Relaxed surfaces of Cu3CoMg5O9 (P-1)

Miller indices refer to the conventional cell with roughly a = 13.8 Å, b = 8.2 Å, c = 3.1 Å, alpha = 90.0°, beta = 90.1°, gamma = 81.5°. A slab's termination, or an adsorbate's site, needn't be the most stable one. Unless it was free, the lattice is the bulk crystal's, which may come from another functional.

A (100) slab (4 Co, 12 Cu, 20 Mg and 36 O atoms, net moment 0.5 μB), relaxed in r2SCAN:
72
Lattice="6.0893 0 0 0.0012 8.2145 0 0 0 28.1339" pbc="T T F"
O 5.527 1.87 6.536
O 2.504 1.518 6.951
Cu 0.777 0.921 7.421
Cu 4.255 0.921 7.462
Cu 6.009 3.247 7.609
Cu 2.938 3.042 7.792
O 3.582 4.336 8.894
O 0.546 4.351 8.898
Cu 0.516 6.19 8.917
Cu 3.55 6.187 8.889
O 0.696 8.047 8.949
O 3.747 8.053 8.906
Co 2.197 0.168 10.222
Mg 5.131 4.059 10.239
Co 5.233 0.155 10.259
Mg 2.089 4.077 10.257
O 2.173 1.97 10.443
O 5.21 1.965 10.449
O 2.204 6.278 10.407
O 5.244 6.273 10.412
O 0.651 0.019 11.823
O 3.699 0.017 11.819
Mg 0.644 2.065 11.827
Mg 3.689 2.066 11.831
O 0.645 4.118 11.788
O 3.688 4.118 11.789
Mg 0.657 6.191 11.825
Mg 3.701 6.189 11.823
Mg 2.172 0.013 13.3
Mg 5.217 0.013 13.304
O 2.171 2.072 13.321
O 5.216 2.073 13.323
Mg 2.173 4.129 13.292
Mg 5.217 4.129 13.289
O 2.172 6.177 13.316
O 5.217 6.176 13.321
O 0.65 0.016 14.778
O 3.695 0.015 14.776
Mg 0.649 2.074 14.795
Mg 3.694 2.074 14.794
O 0.649 4.127 14.793
O 3.694 4.126 14.792
Mg 0.65 6.175 14.823
Mg 3.693 6.174 14.829
Mg 2.18 0.015 16.27
Mg 5.223 0.018 16.268
O 2.168 2.07 16.275
O 5.215 2.07 16.273
Mg 2.168 4.121 16.286
Mg 5.21 4.119 16.288
O 2.173 6.182 16.322
O 5.223 6.183 16.339
O 0.652 0.116 17.647
O 3.698 0.127 17.642
O 0.617 4.007 17.703
O 3.669 3.998 17.697
Co 0.642 1.924 17.84
Co 3.688 1.943 17.83
Mg 0.748 6.244 17.883
Mg 3.812 6.279 17.931
O 2.135 2.237 19.176
O 5.183 2.233 19.176
Cu 2.323 4.092 19.201
Cu 5.374 4.096 19.225
O 2.319 5.928 19.202
O 5.366 5.939 19.249
Cu 4.539 0.939 20.287
Cu 1.523 1.161 20.502
Cu 2.331 7.029 20.693
Cu 5.853 7.037 20.667
O 4.088 7.637 21.131
O 1.028 8.015 21.594

A (100) slab (4 Co, 12 Cu, 20 Mg and 36 O atoms, net moment 1.2 μB), relaxed in r2SCAN with the first 32 atoms held:
72
Lattice="6.0893 0 0 0.0012 8.2145 0 0 0 28.2238" pbc="T T F"
Mg 2.271 4.116 12.037
Mg 5.315 4.116 12.037
Co 2.303 0.016 12.06
Co 5.348 0.016 12.06
O 2.131 2.044 12.105
O 5.176 2.044 12.105
O 2.116 6.177 12.131
O 5.161 6.177 12.131
O 0.655 4.112 13.549
O 3.7 4.112 13.549
O 0.659 0.009 13.608
O 3.703 0.009 13.608
Mg 0.654 2.054 13.558
Mg 3.698 2.054 13.558
Mg 0.647 6.176 13.572
Mg 3.692 6.176 13.572
O 2.177 2.062 15.047
O 5.221 2.062 15.047
Mg 2.174 4.116 15.045
Mg 5.219 4.116 15.045
Mg 2.175 0.006 15.066
Mg 5.22 0.006 15.066
O 2.178 6.167 15.064
O 5.222 6.167 15.064
Mg 0.654 2.062 16.539
Mg 3.699 2.062 16.539
O 0.653 4.115 16.541
O 3.698 4.115 16.541
O 0.653 0.006 16.558
O 3.698 0.006 16.558
Mg 0.657 6.167 16.56
Mg 3.701 6.167 16.56
O 2.597 3.921 7.102
Cu 2.151 2.162 7.267
O 1.861 0.385 7.362
Cu 1.515 5.27 7.657
Cu 4.892 6.142 8.314
Cu 0.412 0.194 8.629
O 0.522 6.496 8.571
Cu 3.019 0.034 8.841
Cu 6.02 3.828 8.836
Cu 3.344 4.002 8.819
O 3.153 6.24 8.771
O 5.956 1.941 9.041
O 2.965 2.004 9.069
Cu 4.197 2.032 10.472
Cu 1.082 2.07 10.486
Cu 0.963 6.188 10.507
O 3.836 4.147 10.64
O 0.777 4.217 10.624
Cu 3.942 6.165 10.606
O 3.799 8.151 10.636
O 0.746 8.162 10.727
Mg 5.246 0.013 18.023
O 2.135 2.052 18.045
O 5.228 2.054 17.976
Mg 5.228 4.115 18.023
O 5.206 6.184 18.027
Mg 2.186 0.028 18.087
Mg 2.154 4.085 18.145
O 2.226 6.169 18.221
O 0.68 0.045 19.393
O 3.723 0.196 19.434
O 3.687 3.846 19.437
O 0.625 4.088 19.433
Co 3.829 2.018 19.515
Co 0.528 1.893 19.574
Mg 0.549 6.233 19.578
Mg 3.832 6.311 19.595
O 5.353 2.246 20.817
Cu 5.407 4.112 20.91
O 5.212 5.897 20.895

A (010) slab (8 Co, 24 Cu, 40 Mg and 72 O atoms, net moment 0.3 μB), relaxed in r2SCAN with the first 66 atoms held:
144
Lattice="6.0893 0 0 0.2152 13.9678 0 0 0 30.2598" pbc="T T F"
O 2.258 1.103 11.44
O 5.302 1.103 11.44
Mg 0.775 2.501 11.678
Mg 3.82 2.501 11.678
O 2.391 3.995 11.906
O 5.436 3.995 11.906
Mg 0.872 5.475 12.124
Mg 3.917 5.475 12.124
O 2.393 6.954 12.346
O 5.437 6.954 12.346
Mg 0.863 8.429 12.575
Mg 3.907 8.429 12.575
O 2.331 9.854 12.79
O 5.376 9.854 12.79
Cu 1.211 11.427 13.016
Cu 4.256 11.427 13.016
O 0.344 13.146 13.273
O 3.389 13.146 13.273
Cu 1.941 0.652 13.477
Cu 4.986 0.652 13.477
O 0.914 2.26 13.738
O 3.959 2.26 13.738
Mg 2.392 3.699 13.943
Mg 5.437 3.699 13.943
O 0.869 5.172 14.156
O 3.914 5.172 14.156
Mg 2.392 6.648 14.376
Mg 5.436 6.648 14.376
O 0.875 8.089 14.595
O 3.92 8.089 14.595
Co 2.519 9.619 14.832
Co 5.564 9.619 14.832
O 0.976 11.043 14.976
O 4.021 11.043 14.976
Cu 0.216 12.752 15.284
Cu 3.261 12.752 15.284
O 2.286 0.493 15.592
O 5.331 0.493 15.592
Co 0.743 1.916 15.736
Co 3.788 1.916 15.736
O 2.387 3.446 15.973
O 5.432 3.446 15.973
Mg 0.871 4.888 16.191
Mg 3.915 4.888 16.191
O 2.393 6.363 16.412
O 5.438 6.363 16.412
Mg 0.87 7.837 16.625
Mg 3.915 7.837 16.625
O 2.348 9.275 16.83
O 5.392 9.275 16.83
Cu 1.321 10.883 17.091
Cu 4.366 10.883 17.091
O 3.133 12.357 17.295
O 6.178 12.357 17.295
Cu 2.051 0.108 17.552
Cu 5.096 0.108 17.552
O 0.931 1.682 17.778
O 3.976 1.682 17.778
Mg 2.4 3.107 17.993
Mg 5.444 3.107 17.993
O 0.87 4.581 18.222
O 3.914 4.581 18.222
Mg 2.39 6.061 18.444
Mg 5.435 6.061 18.444
O 0.871 7.54 18.662
O 3.916 7.54 18.662
O 2.487 12.393 7.149
O 5.532 12.393 7.149
Cu 5.382 0.15 7.389
Cu 2.337 0.15 7.389
O 2.36 1.929 7.592
O 5.405 1.928 7.591
Co 0.824 3.211 7.649
Co 3.869 3.211 7.649
O 2.361 4.642 7.789
O 5.405 4.642 7.789
Cu 0.953 11.484 7.867
Cu 3.997 11.484 7.867
Mg 0.857 6.076 8.046
Mg 3.902 6.076 8.046
O 2.393 7.488 8.214
O 5.437 7.488 8.214
Mg 0.889 8.883 8.479
Mg 3.933 8.883 8.479
O 2.439 10.315 8.562
O 5.483 10.315 8.562
Cu 2.225 1.462 9.475
Cu 5.27 1.462 9.475
O 0.85 2.961 9.718
O 3.895 2.961 9.718
Mg 2.372 4.348 9.887
Mg 5.416 4.348 9.887
O 0.861 5.804 10.088
O 3.905 5.804 10.088
Mg 2.391 7.284 10.319
Mg 5.436 7.284 10.319
O 0.873 8.744 10.508
O 3.918 8.744 10.508
Mg 2.463 10.341 10.668
Mg 5.507 10.341 10.668
O 0.962 11.673 11.072
O 4.007 11.673 11.072
Cu 3.226 13.348 11.24
Cu 6.27 13.348 11.24
Mg 2.545 9.076 18.905
Mg 5.589 9.076 18.907
O 1.079 10.463 19.175
O 4.123 10.463 19.172
Cu 0.375 12.222 19.365
Cu 3.421 12.223 19.365
O 2.523 13.885 19.447
O 5.567 13.885 19.447
Mg 0.788 1.245 19.805
Mg 3.833 1.245 19.805
O 2.354 2.761 20.057
O 5.398 2.761 20.057
Mg 0.823 4.225 20.27
Mg 3.866 4.227 20.271
O 2.333 5.709 20.49
O 5.375 5.709 20.489
Mg 0.856 7.193 20.692
Mg 3.906 7.194 20.685
O 2.379 8.608 20.899
O 5.424 8.611 20.894
Cu 1.411 10.325 21.227
Cu 4.458 10.321 21.229
O 0.816 12.182 21.333
O 3.862 12.184 21.332
Cu 2.38 13.442 21.706
Cu 5.423 13.442 21.707
O 0.769 0.92 21.883
O 3.815 0.924 21.883
Mg 2.326 2.434 22.08
Mg 5.37 2.432 22.08
O 0.796 3.894 22.354
O 3.841 3.901 22.357
Mg 2.245 5.387 22.523
Mg 5.3 5.38 22.522
O 0.622 6.816 22.759
O 3.658 6.837 22.759
Co 2.861 8.536 22.882
Co 5.91 8.535 22.887
O 1.394 9.571 23.094
O 4.421 9.584 23.082

A (001) slab (8 Co, 24 Cu, 40 Mg and 72 O atoms), relaxed in r2SCAN with the first 87 atoms held:
144
Lattice="8.2145 0 0 2.0681 13.8156 0 0 0 29.5814" pbc="T T F"
Cu 4.115 12.138 11.536
O 2.044 3.176 11.693
O 6.177 3.202 11.677
O 6.137 12.056 11.742
Mg 4.117 3.106 11.831
O 2.062 6.116 11.784
Mg 4.116 6.115 11.781
O 6.168 6.134 11.785
Mg 8.221 6.136 11.783
O 2.059 9.066 11.824
Mg 4.107 9.102 11.837
O 6.171 9.125 11.829
Mg 8.229 9.117 11.83
O 2.12 12.045 11.77
Co 8.231 3.128 11.864
O 2.048 0.047 12.429
Cu 2.069 13.768 12.556
Cu 6.176 13.768 12.556
O 8.236 13.674 12.683
Co 2.052 10.592 13.249
O 8.163 1.676 13.343
Mg 2.055 4.604 13.282
O 4.113 4.595 13.283
Mg 6.176 4.618 13.276
O 8.224 4.654 13.288
Mg 2.062 7.584 13.329
O 4.116 7.587 13.328
Mg 6.168 7.606 13.332
O 8.221 7.604 13.329
Mg 6.167 10.614 13.282
O 4.146 1.665 13.371
O 4.106 10.519 13.435
O 8.24 10.545 13.42
Cu 6.168 1.582 13.577
Cu 2.064 1.515 13.685
Cu 8.22 12.158 14.472
Cu 4.116 12.091 14.58
O 2.044 3.128 14.737
O 6.178 3.154 14.722
O 2.063 6.069 14.828
Mg 4.116 6.067 14.825
O 6.168 6.086 14.829
Mg 8.222 6.089 14.828
O 2.121 11.997 14.814
O 6.138 12.008 14.786
Mg 4.117 3.059 14.875
Co 8.232 3.081 14.908
O 2.06 9.019 14.868
Mg 4.108 9.055 14.881
O 6.171 9.078 14.874
Mg 8.229 9.069 14.875
O 2.048 -0.001 15.474
Cu 2.069 13.721 15.601
Cu 6.176 13.721 15.601
O 8.236 13.627 15.728
O 4.113 4.548 16.327
Mg 2.055 4.556 16.327
Mg 6.177 4.571 16.32
O 8.224 4.607 16.333
Co 2.053 10.545 16.293
Mg 6.167 10.567 16.326
O 4.147 1.617 16.415
O 8.164 1.629 16.387
Mg 2.063 7.537 16.374
O 4.116 7.54 16.372
Mg 6.168 7.559 16.376
O 8.222 7.557 16.373
O 4.107 10.471 16.48
O 8.24 10.497 16.464
Cu 6.169 1.535 16.621
Cu 2.065 1.468 16.73
Cu 8.22 12.11 17.516
Cu 4.116 12.043 17.624
O 2.045 3.081 17.782
O 6.178 3.107 17.766
O 6.138 11.961 17.83
Mg 4.118 3.011 17.919
O 2.063 6.021 17.873
Mg 4.117 6.02 17.87
O 6.169 6.039 17.873
Mg 8.222 6.041 17.872
O 2.06 8.971 17.913
Mg 4.108 9.007 17.926
O 6.172 9.03 17.918
Mg 8.23 9.022 17.919
O 2.121 11.95 17.858
Co 8.232 3.033 17.953
O 4.094 10.54 7.406
O 8.255 10.544 7.401
Co 2.068 10.477 7.458
Mg 6.172 10.515 7.456
Cu 4.111 12.191 8.452
Cu 8.237 12.184 8.453
O 2.074 12.123 8.633
O 6.174 12.104 8.632
O 2.063 9.02 8.828
Mg 4.111 9.106 8.915
O 6.173 9.105 8.855
Mg 8.233 9.111 8.914
O 2.053 0.05 9.388
Cu 4.1 0.037 9.462
Cu 0.015 0.051 9.469
O 8.236 13.786 9.522
O 4.117 7.602 10.309
O 8.221 7.618 10.313
Co 2.062 10.659 10.256
Mg 6.167 10.663 10.293
O 4.136 1.674 10.384
O 8.185 1.68 10.4
Mg 2.061 7.596 10.368
Mg 6.169 7.629 10.376
O 4.118 10.556 10.392
O 8.227 10.584 10.388
Cu 2.061 1.645 10.536
Cu 6.171 1.689 10.488
Cu 8.228 12.218 11.446
O 4.115 13.718 18.634
Cu 2.058 13.619 18.715
Cu 6.185 13.623 18.709
O 8.237 13.635 18.749
Mg 2.052 4.536 19.31
O 4.114 4.506 19.326
Mg 6.178 4.539 19.301
O 8.226 4.566 19.343
Mg 2.061 7.523 19.327
Mg 6.169 7.545 19.321
O 4.115 7.522 19.385
O 8.222 7.534 19.389
O 4.115 1.552 19.56
O 8.203 1.556 19.557
Cu 2.054 1.469 19.733
Cu 6.168 1.459 19.723
O 2.061 6.06 20.817
Mg 4.116 6.055 20.79
O 6.166 6.061 20.816
Mg 8.218 6.072 20.798
O 2.062 3.061 20.854
Mg 4.111 3.108 20.867
O 6.159 3.057 20.854
Co 8.206 3.109 20.907
Mg 2.057 4.61 22.175
Mg 6.161 4.61 22.178
O 4.111 4.579 22.261
O 8.213 4.608 22.284
